Relaxed structures from a DFT study of Zr on Ti's site at the coherent twin boundary through the cations on (111) in TiN (Fm-3m)

They can include metastable forms and reference structures, such as a clean host or a free molecule. Learned potentials proposed many of the starting structures, and made any amorphous part.

A guest at one site (N126Ti125Zr), relaxed in r2SCAN:
252
Lattice="8.9782 0 0 -4.4891 7.7754 0 0 0 34.3876" pbc="T T T"
Ti 1.496 0.864 1.143
Ti 4.489 0.864 1.14
Ti 7.482 0.864 1.14
Ti 0 3.456 1.14
Ti 2.992 3.456 1.14
Ti 5.985 3.456 1.141
Ti -1.496 6.048 1.14
Ti 1.496 6.048 1.143
Ti 4.489 6.048 1.14
N -0.001 1.728 2.355
N 2.994 1.728 2.355
N 5.985 1.729 2.355
N -1.497 4.319 2.355
N 1.496 4.32 2.356
N 4.49 4.319 2.355
N -2.993 6.91 2.355
N 0 6.911 2.356
N 2.992 6.911 2.356
Ti 0 0 3.568
Ti 2.993 0 3.568
Ti 5.985 0.003 3.57
Ti -1.496 2.592 3.569
Ti 1.496 2.592 3.568
Ti 4.489 2.592 3.569
Ti -2.993 5.184 3.569
Ti -0.003 5.182 3.57
Ti 2.996 5.182 3.57
N 1.496 0.864 4.802
N 4.493 0.863 4.805
N 7.478 0.863 4.805
N -0.001 3.46 4.805
N 2.994 3.46 4.805
N 5.985 3.456 4.808
N -1.493 6.044 4.805
N 1.496 6.048 4.8
N 4.486 6.044 4.805
Ti -0.014 1.736 6.005
Ti 3.007 1.736 6.005
Ti 5.985 1.731 6.034
Ti -1.499 4.318 6.034
Ti 1.496 4.321 6.03
Ti 4.492 4.318 6.034
Ti -2.993 6.895 6.005
Ti 0.001 6.911 6.03
Ti 2.991 6.911 6.03
N 1.496 2.633 7.194
N 4.493 2.594 7.222
N 7.478 2.594 7.222
N 0.002 5.185 7.222
N 2.99 5.185 7.222
N 5.985 5.179 7.222
N -1.461 7.755 7.194
N 1.496 7.773 7.222
N 4.454 7.755 7.194
Zr 1.496 0.864 8.524
Ti 4.516 0.866 8.524
Ti 7.455 0.866 8.524
Ti -0.016 3.478 8.524
Ti 3.008 3.478 8.524
Ti 5.985 3.456 8.524
Ti -1.485 6.023 8.524
Ti 1.496 6.048 8.524
Ti 4.477 6.023 8.524
N 4.493 2.594 9.826
N 7.478 2.594 9.826
N 0.002 5.185 9.826
N 2.99 5.185 9.826
N 5.985 5.179 9.826
N 1.496 7.773 9.826
N 1.496 2.633 9.854
N -1.461 7.755 9.854
N 4.454 7.755 9.854
Ti -0.014 1.736 11.043
Ti 3.007 1.736 11.043
Ti 5.985 1.731 11.014
Ti -1.499 4.318 11.014
Ti 1.496 4.321 11.018
Ti 4.492 4.318 11.014
Ti -2.993 6.895 11.043
Ti 0.001 6.911 11.018
Ti 2.991 6.911 11.018
N 1.496 0.864 12.247
N 4.493 0.863 12.243
N 7.478 0.863 12.243
N -0.001 3.46 12.243
N 2.994 3.46 12.243
N 5.985 3.456 12.24
N -1.493 6.044 12.243
N 1.496 6.048 12.249
N 4.486 6.044 12.243
Ti 0 0 13.481
Ti 2.993 0 13.481
Ti 5.985 0.003 13.478
Ti -1.496 2.592 13.48
Ti 1.496 2.592 13.481
Ti 4.489 2.592 13.48
Ti -2.993 5.184 13.48
Ti -0.003 5.182 13.478
Ti 2.996 5.182 13.478
N -0.001 1.728 14.693
N 2.994 1.728 14.693
N 5.985 1.729 14.694
N -1.497 4.319 14.694
N 1.496 4.32 14.692
N 4.49 4.319 14.694
N -2.993 6.91 14.693
N 0 6.911 14.692
N 2.992 6.911 14.692
Ti 1.496 0.864 15.906
Ti 4.489 0.864 15.909
Ti 7.482 0.864 15.909
Ti 0 3.456 15.909
Ti 2.992 3.456 15.909
Ti 5.985 3.456 15.908
Ti -1.496 6.048 15.909
Ti 1.496 6.048 15.906
Ti 4.489 6.048 15.909
N 0 0 17.131
N 2.992 0 17.131
N 5.985 0 17.131
N -1.496 2.592 17.131
N 1.496 2.591 17.131
N 4.489 2.592 17.131
N -2.993 5.184 17.131
N 0 5.184 17.131
N 2.993 5.184 17.131
Ti 0 1.728 18.355
Ti 2.993 1.728 18.355
Ti 5.985 1.728 18.355
Ti -1.497 4.319 18.355
Ti 1.496 4.32 18.354
Ti 4.489 4.319 18.355
Ti -2.993 6.911 18.355
Ti 0 6.911 18.354
Ti 2.992 6.911 18.354
N 1.496 0.864 19.569
N 4.489 0.864 19.57
N 7.482 0.864 19.57
N 0 3.456 19.57
N 2.993 3.456 19.57
N 5.985 3.456 19.57
N -1.496 6.048 19.57
N 1.496 6.048 19.57
N 4.489 6.048 19.57
Ti 0 0 20.783
Ti 2.992 0 20.783
Ti 5.985 0 20.782
Ti -1.496 2.592 20.782
Ti 1.496 2.591 20.783
Ti 4.489 2.592 20.782
Ti -2.993 5.184 20.782
Ti 0 5.184 20.782
Ti 2.993 5.184 20.782
N 0 1.728 22.019
N 2.993 1.728 22.019
N 5.985 1.728 22.019
N -1.496 4.32 22.019
N 1.496 4.32 22.019
N 4.489 4.32 22.019
N -2.993 6.911 22.019
N 0 6.911 22.019
N 2.992 6.911 22.019
Ti 1.496 0.864 23.238
Ti 4.489 0.864 23.238
Ti 7.482 0.864 23.238
Ti 0 3.456 23.238
Ti 2.993 3.456 23.238
Ti 5.985 3.456 23.239
Ti -1.497 6.048 23.238
Ti 1.496 6.048 23.239
Ti 4.489 6.048 23.238
N 0 0 24.425
N 2.993 0 24.425
N 5.985 0 24.425
N -1.496 2.592 24.425
N 1.496 2.592 24.425
N 4.489 2.592 24.425
N -2.993 5.183 24.425
N 0 5.184 24.425
N 2.993 5.184 24.425
Ti 0 1.728 25.718
Ti 2.993 1.728 25.718
Ti 5.985 1.728 25.718
Ti -1.496 4.32 25.718
Ti 1.496 4.32 25.718
Ti 4.489 4.32 25.718
Ti -2.993 6.911 25.718
Ti 0 6.911 25.718
Ti 2.993 6.911 25.718
N 0 0 27.011
N 2.993 0 27.011
N 5.985 0 27.011
N -1.496 2.592 27.011
N 1.496 2.592 27.011
N 4.489 2.592 27.011
N -2.993 5.183 27.011
N 0 5.184 27.011
N 2.993 5.184 27.011
Ti 1.496 0.864 28.198
Ti 4.489 0.864 28.198
Ti 7.482 0.864 28.198
Ti 0 3.456 28.198
Ti 2.993 3.456 28.198
Ti 5.985 3.456 28.198
Ti -1.497 6.048 28.198
Ti 1.496 6.048 28.197
Ti 4.489 6.048 28.198
N 0 1.728 29.417
N 2.993 1.728 29.417
N 5.985 1.728 29.417
N -1.496 4.32 29.417
N 1.496 4.32 29.417
N 4.489 4.32 29.417
N -2.993 6.911 29.417
N 0 6.911 29.417
N 2.992 6.911 29.417
Ti 0 0 30.653
Ti 2.992 0 30.653
Ti 5.985 0 30.654
Ti -1.496 2.592 30.654
Ti 1.496 2.591 30.653
Ti 4.489 2.592 30.654
Ti -2.993 5.184 30.654
Ti 0 5.184 30.654
Ti 2.993 5.184 30.654
N 1.496 0.864 31.867
N 4.489 0.864 31.866
N 7.482 0.864 31.866
N 0 3.456 31.866
N 2.993 3.456 31.866
N 5.985 3.456 31.866
N -1.496 6.048 31.866
N 1.496 6.048 31.866
N 4.489 6.048 31.866
Ti 0 1.728 33.081
Ti 2.993 1.728 33.081
Ti 5.985 1.728 33.081
Ti -1.497 4.319 33.081
Ti 1.496 4.32 33.082
Ti 4.489 4.319 33.081
Ti -2.993 6.911 33.081
Ti 0 6.911 33.082
Ti 2.992 6.911 33.082
N 0 0 34.305
N 2.992 0 34.305
N 5.985 0 34.305
N -1.496 2.592 34.305
N 1.496 2.591 34.305
N 4.489 2.592 34.305
N -2.993 5.184 34.305
N 0 5.184 34.305
N 2.993 5.184 34.305

A guest at one site (N126Ti125Zr), relaxed in r2SCAN:
252
Lattice="8.9782 0 0 -4.4891 7.7754 0 0 0 34.3876" pbc="T T T"
Ti 1.499 0.866 1.137
Ti 4.486 0.866 1.137
Ti 7.482 0.87 1.138
Ti 0.001 3.455 1.136
Ti 2.993 3.453 1.137
Ti 5.985 3.455 1.136
Ti -1.496 6.048 1.136
Ti 1.491 6.045 1.138
Ti 4.494 6.045 1.138
N 2.993 6.911 2.341
N -0.004 1.726 2.352
N 2.993 1.728 2.358
N 5.99 1.726 2.352
N -1.496 4.32 2.354
N 1.496 4.324 2.352
N 4.489 4.324 2.352
N -2.997 6.909 2.352
N 0.004 6.909 2.352
Ti 1.477 2.603 3.545
Ti 4.509 2.603 3.545
Ti -1.496 7.753 3.545
Ti -1.496 2.594 3.574
Ti -2.991 5.182 3.574
Ti -0.002 5.182 3.574
Ti 2.993 5.19 3.573
Ti 1.502 7.772 3.573
Ti 4.484 7.772 3.573
N 1.455 0.84 4.782
N 4.531 0.84 4.782
N 7.482 0.861 4.809
N 0 3.456 4.814
N 2.993 3.504 4.782
N 5.986 3.456 4.814
N -1.496 6.047 4.814
N 1.499 6.049 4.809
N 4.487 6.049 4.809
Ti -0.037 1.728 6.041
Ti 6.022 1.728 6.041
Ti -1.496 4.32 6.025
Ti 1.478 4.351 6.041
Ti 4.507 4.351 6.041
Ti -3.011 6.88 6.041
Ti 0.018 6.88 6.041
Ti 2.993 6.911 6.037
Zr 2.993 1.728 6.059
N -1.496 2.597 7.242
N -2.988 5.181 7.242
N -0.004 5.181 7.242
N 2.993 5.187 7.236
N 1.499 7.774 7.236
N 4.487 7.774 7.236
N 1.439 2.625 7.271
N 4.547 2.625 7.271
N -1.496 7.709 7.271
Ti 7.482 0.858 8.537
Ti -0.006 3.459 8.536
Ti 5.992 3.459 8.536
Ti -1.496 6.04 8.536
Ti 1.502 6.051 8.537
Ti 4.484 6.051 8.537
Ti 1.488 0.859 8.559
Ti 4.498 0.859 8.559
Ti 2.993 3.466 8.559
N 0 0 9.831
N 2.993 -0.001 9.84
N 5.986 0 9.831
N 1.496 2.592 9.84
N 4.49 2.592 9.84
N 7.482 2.589 9.835
N 0.002 5.185 9.835
N 2.993 5.184 9.831
N 5.983 5.185 9.835
Ti -0.001 1.729 11.021
Ti 2.993 1.728 11.028
Ti 5.987 1.729 11.021
Ti -1.496 4.32 11.023
Ti 1.494 4.32 11.021
Ti 4.491 4.32 11.021
Ti -2.992 6.91 11.021
Ti -0.001 6.91 11.021
Ti 2.993 6.911 11.02
N 1.496 0.864 12.242
N 4.49 0.864 12.242
N 7.482 0.864 12.241
N 0 3.456 12.242
N 2.993 3.457 12.242
N 5.985 3.456 12.242
N -1.496 6.048 12.242
N 1.496 6.047 12.241
N 4.489 6.047 12.241
Ti 0 0 13.478
Ti 5.985 0 13.478
Ti -1.496 2.592 13.479
Ti 1.496 2.592 13.479
Ti 4.49 2.592 13.479
Ti -2.992 5.183 13.479
Ti -0.001 5.183 13.479
Ti 2.993 5.184 13.478
Ti -1.496 7.775 13.479
N 0 1.728 14.691
N 2.993 1.728 14.691
N 5.986 1.728 14.691
N -1.496 4.32 14.691
N 1.496 4.32 14.691
N 4.489 4.32 14.691
N -2.993 6.911 14.691
N 0 6.911 14.691
N 2.993 6.911 14.69
Ti 1.497 0.864 15.906
Ti 4.489 0.864 15.906
Ti 7.482 0.864 15.905
Ti 0 3.456 15.905
Ti 2.993 3.456 15.906
Ti 5.986 3.456 15.905
Ti -1.496 6.047 15.905
Ti 1.497 6.048 15.905
Ti 4.489 6.048 15.905
N 0 0 17.129
N 2.993 0 17.129
N 5.985 0 17.129
N -1.496 2.592 17.129
N 1.496 2.592 17.129
N 4.489 2.592 17.129
N -2.993 5.184 17.129
N 0 5.184 17.129
N 2.993 5.184 17.129
Ti 0 1.728 18.353
Ti 2.993 1.728 18.353
Ti 5.985 1.728 18.353
Ti -1.496 4.32 18.353
Ti 1.497 4.32 18.353
Ti 4.489 4.32 18.353
Ti -2.993 6.912 18.353
Ti 0 6.912 18.353
Ti 2.993 6.911 18.352
N 1.496 0.864 19.567
N 4.489 0.864 19.567
N 7.482 0.864 19.567
N 0 3.456 19.567
N 2.993 3.456 19.567
N 5.986 3.456 19.567
N -1.496 6.047 19.567
N 1.496 6.048 19.567
N 4.489 6.048 19.567
Ti 0 0 20.779
Ti 2.993 0 20.779
Ti 5.986 0 20.779
Ti -1.496 2.592 20.78
Ti 1.496 2.592 20.779
Ti 4.489 2.592 20.779
Ti -2.993 5.183 20.78
Ti 0 5.183 20.78
Ti 2.993 5.184 20.779
N 0 1.728 22.016
N 2.993 1.728 22.016
N 5.985 1.728 22.016
N -1.496 4.32 22.016
N 1.496 4.32 22.016
N 4.489 4.32 22.016
N -2.993 6.912 22.016
N 0 6.912 22.016
N 2.993 6.911 22.016
Ti 1.496 0.864 23.235
Ti 4.489 0.864 23.235
Ti 7.482 0.864 23.235
Ti 0 3.456 23.235
Ti 2.993 3.456 23.235
Ti 5.986 3.456 23.235
Ti -1.496 6.047 23.235
Ti 1.496 6.048 23.235
Ti 4.489 6.048 23.235
N 0 0 24.422
N 2.993 0 24.422
N 5.985 0 24.422
N -1.496 2.592 24.422
N 1.496 2.592 24.422
N 4.489 2.592 24.422
N -2.993 5.184 24.422
N 0 5.184 24.422
N 2.993 5.184 24.422
Ti 0 1.728 25.715
Ti 2.993 1.728 25.715
Ti 5.985 1.728 25.715
Ti -1.496 4.32 25.715
Ti 1.496 4.32 25.715
Ti 4.489 4.32 25.715
Ti -2.993 6.912 25.715
Ti 0 6.912 25.715
Ti 2.993 6.911 25.715
N 0 0 27.008
N 2.993 0 27.008
N 5.986 0 27.008
N -1.496 2.592 27.007
N 1.496 2.592 27.008
N 4.489 2.592 27.008
N -2.993 5.184 27.007
N 0 5.184 27.007
N 2.993 5.184 27.008
Ti 1.496 0.864 28.194
Ti 4.489 0.864 28.194
Ti 7.482 0.865 28.196
Ti -0.001 3.456 28.195
Ti 2.993 3.456 28.194
Ti 5.986 3.456 28.195
Ti -1.496 6.047 28.195
Ti 1.496 6.047 28.196
Ti 4.49 6.047 28.196
N 0.001 1.728 29.414
N 2.993 1.728 29.414
N 5.985 1.728 29.414
N -1.496 4.32 29.413
N 1.497 4.319 29.414
N 4.489 4.319 29.414
N -2.993 6.912 29.414
N 0 6.912 29.414
N 2.993 6.911 29.413
Ti -1.496 2.592 30.649
Ti 1.496 2.592 30.65
Ti 4.49 2.592 30.65
Ti -2.993 5.184 30.649
Ti 0 5.184 30.649
Ti -1.496 7.774 30.65
Ti 2.993 5.185 30.651
Ti 1.498 7.774 30.651
Ti 4.488 7.774 30.651
N 1.497 0.864 31.862
N 4.488 0.864 31.862
N 7.482 0.865 31.863
N 0 3.456 31.863
N 2.993 3.455 31.862
N 5.986 3.456 31.863
N -1.496 6.047 31.863
N 1.496 6.047 31.863
N 4.49 6.047 31.863
Ti 0 1.727 33.077
Ti 2.993 1.728 33.083
Ti 5.986 1.727 33.077
Ti -1.496 4.32 33.079
Ti 1.497 4.32 33.077
Ti 4.488 4.32 33.077
Ti -2.994 6.912 33.077
Ti 0.001 6.912 33.077
Ti 2.993 6.911 33.075
N 5.986 0 34.302
N 8.977 0 34.302
N -1.496 2.593 34.3
N 1.495 2.593 34.301
N 4.49 2.593 34.301
N -2.992 5.183 34.3
N -0.001 5.183 34.3
N 2.993 5.184 34.302
N -1.496 7.774 34.301

A guest at one site (N126Ti125Zr), relaxed in r2SCAN:
252
Lattice="8.9782 0 0 -4.4891 7.7754 0 0 0 34.3876" pbc="T T T"
Ti 1.513 0.874 1.11
Ti 4.489 0.87 1.141
Ti 7.465 0.874 1.11
Ti 0 3.459 1.141
Ti 2.998 3.453 1.141
Ti 5.98 3.453 1.141
Ti -1.493 6.046 1.141
Ti 1.493 6.046 1.141
Ti 4.489 6.028 1.11
N 0 1.778 2.327
N -2.949 6.886 2.327
N 2.949 6.886 2.327
N 2.993 1.728 2.363
N 5.985 1.728 2.363
N -1.492 4.322 2.353
N 1.492 4.322 2.353
N 4.489 4.319 2.363
N 0 6.906 2.353
Zr 0 0 3.587
Ti -1.514 2.627 3.583
Ti 1.514 2.627 3.583
Ti 4.489 2.592 3.58
Ti -2.971 5.15 3.583
Ti 0 5.184 3.589
Ti 2.971 5.15 3.583
Ti -1.457 7.773 3.583
Ti 1.457 7.773 3.583
N 4.489 0.869 4.833
N 0 3.453 4.828
N 2.997 3.453 4.833
N 5.981 3.453 4.833
N -1.499 6.049 4.828
N 1.499 6.049 4.828
N 1.537 0.888 4.865
N 7.441 0.888 4.865
N 4.489 6 4.865
Ti -1.492 4.322 6.045
Ti 1.492 4.322 6.045
Ti 0 6.906 6.045
Ti 2.999 1.731 6.05
Ti 5.979 1.731 6.05
Ti 0 1.751 6.091
Ti 4.489 4.312 6.05
Ti -2.973 6.9 6.091
Ti 2.973 6.9 6.091
N 0 0 7.245
N 2.999 0.001 7.248
N 5.979 0.001 7.248
N 1.5 2.597 7.248
N 7.478 2.597 7.248
N 0 5.184 7.245
N 2.99 5.178 7.248
N 5.988 5.178 7.248
N 4.489 2.592 7.256
Ti 1.496 0.864 8.541
Ti 4.489 0.863 8.539
Ti 7.482 0.864 8.541
Ti 0 3.457 8.541
Ti 2.992 3.456 8.539
Ti 5.986 3.456 8.539
Ti -1.495 6.047 8.541
Ti 1.495 6.047 8.541
Ti 4.489 6.048 8.541
N 0 0 9.834
N -1.495 2.592 9.834
N 1.495 2.592 9.834
N 4.489 2.592 9.835
N -2.992 5.185 9.834
N 0 5.184 9.832
N 2.992 5.185 9.834
N -1.497 7.774 9.834
N 1.497 7.774 9.834
Ti 0 1.729 11.022
Ti 2.993 1.728 11.02
Ti 5.985 1.728 11.02
Ti -1.496 4.32 11.021
Ti 1.496 4.32 11.021
Ti 4.489 4.32 11.02
Ti -2.992 6.911 11.022
Ti 0 6.911 11.021
Ti 2.992 6.911 11.022
N 1.496 0.864 12.239
N 4.489 0.864 12.239
N 7.482 0.864 12.239
N 0 3.456 12.24
N 2.993 3.456 12.239
N 5.985 3.456 12.239
N -1.497 6.048 12.24
N 1.497 6.048 12.24
N 4.489 6.047 12.239
Ti 0 0 13.476
Ti 2.993 0 13.476
Ti 5.986 0 13.476
Ti -1.496 2.592 13.476
Ti 1.496 2.592 13.476
Ti 4.489 2.592 13.475
Ti -2.993 5.184 13.476
Ti 0 5.184 13.475
Ti 2.993 5.184 13.476
N 0 1.728 14.688
N 2.993 1.728 14.688
N 5.985 1.728 14.688
N -1.496 4.32 14.688
N 1.496 4.32 14.688
N 4.489 4.32 14.688
N -2.993 6.911 14.688
N 0 6.911 14.688
N 2.993 6.911 14.688
Ti 1.496 0.864 15.903
Ti 4.489 0.864 15.902
Ti 7.482 0.864 15.903
Ti 0 3.456 15.903
Ti 2.993 3.456 15.902
Ti 5.985 3.456 15.902
Ti -1.496 6.047 15.903
Ti 1.496 6.047 15.903
Ti 4.489 6.047 15.903
N 0 0 17.126
N 2.993 0 17.126
N 5.985 0 17.126
N -1.496 2.592 17.126
N 1.496 2.592 17.126
N 4.489 2.592 17.126
N -2.993 5.184 17.126
N 0 5.184 17.126
N 2.993 5.184 17.126
Ti 0 1.728 18.35
Ti 2.993 1.728 18.35
Ti 5.985 1.728 18.35
Ti -1.496 4.32 18.349
Ti 1.496 4.32 18.349
Ti 4.489 4.32 18.35
Ti -2.993 6.911 18.35
Ti 0 6.911 18.349
Ti 2.993 6.911 18.35
N 1.496 0.864 19.564
N 4.489 0.864 19.564
N 7.482 0.864 19.564
N 0 3.456 19.564
N 2.993 3.456 19.564
N 5.986 3.456 19.564
N -1.496 6.048 19.564
N 1.496 6.048 19.564
N 4.489 6.048 19.564
Ti 0 0 20.776
Ti 2.993 0 20.776
Ti 5.985 0 20.776
Ti -1.497 2.592 20.776
Ti 1.497 2.592 20.776
Ti 4.489 2.592 20.776
Ti -2.993 5.183 20.776
Ti 0 5.184 20.776
Ti 2.993 5.183 20.776
N 0 1.728 22.013
N 2.993 1.728 22.013
N 5.985 1.728 22.013
N -1.496 4.32 22.013
N 1.496 4.32 22.013
N 4.489 4.32 22.013
N -2.993 6.911 22.013
N 0 6.911 22.013
N 2.993 6.911 22.013
Ti 1.496 0.864 23.232
Ti 4.489 0.864 23.231
Ti 7.482 0.864 23.232
Ti 0 3.456 23.232
Ti 2.993 3.456 23.231
Ti 5.985 3.456 23.231
Ti -1.496 6.048 23.232
Ti 1.496 6.048 23.232
Ti 4.489 6.047 23.232
N 0 0 24.418
N 2.993 0 24.419
N 5.985 0 24.419
N -1.496 2.592 24.419
N 1.496 2.592 24.419
N 4.489 2.592 24.418
N -2.993 5.183 24.419
N 0 5.184 24.418
N 2.993 5.183 24.419
Ti 0 1.728 25.711
Ti 2.993 1.728 25.711
Ti 5.986 1.728 25.711
Ti -1.496 4.32 25.711
Ti 1.496 4.32 25.711
Ti 4.489 4.32 25.711
Ti -2.993 6.912 25.711
Ti 0 6.911 25.711
Ti 2.993 6.912 25.711
N 0 0 27.004
N 2.993 0 27.004
N 5.986 0 27.004
N -1.496 2.592 27.004
N 1.496 2.592 27.004
N 4.489 2.592 27.003
N -2.992 5.184 27.004
N 0 5.184 27.003
N 2.992 5.184 27.004
Ti 1.497 0.864 28.191
Ti 4.489 0.864 28.19
Ti 7.481 0.864 28.191
Ti 0 3.457 28.193
Ti 2.993 3.456 28.19
Ti 5.986 3.456 28.19
Ti -1.495 6.047 28.193
Ti 1.495 6.047 28.193
Ti 4.489 6.047 28.191
N 0 1.726 29.409
N 2.993 1.728 29.41
N 5.986 1.728 29.41
N -1.497 4.319 29.41
N 1.497 4.319 29.41
N 4.489 4.32 29.41
N -2.994 6.912 29.409
N 0 6.912 29.41
N 2.994 6.912 29.409
Ti 0 0 30.649
Ti -1.494 2.594 30.645
Ti 1.494 2.594 30.645
Ti 4.489 2.592 30.646
Ti -2.99 5.184 30.645
Ti 0 5.184 30.645
Ti 2.99 5.184 30.645
Ti -1.495 7.772 30.645
Ti 1.495 7.772 30.645
N 1.498 0.865 31.858
N 4.489 0.867 31.858
N 7.48 0.865 31.858
N 0 3.456 31.86
N 2.995 3.454 31.858
N 5.983 3.454 31.858
N -1.496 6.048 31.86
N 1.496 6.048 31.86
N 4.489 6.046 31.858
Ti 0 1.725 33.076
Ti 2.992 1.727 33.076
Ti 5.986 1.727 33.076
Ti -1.499 4.318 33.071
Ti 1.499 4.318 33.071
Ti 4.489 4.321 33.076
Ti -2.995 6.913 33.076
Ti 0 6.915 33.071
Ti 2.995 6.913 33.076
N 0 0 34.3
N -1.497 2.598 34.297
N 1.497 2.598 34.297
N 4.489 2.592 34.298
N -2.988 5.18 34.297
N 0 5.184 34.287
N 2.988 5.18 34.297
N -1.491 7.773 34.297
N 1.491 7.773 34.297
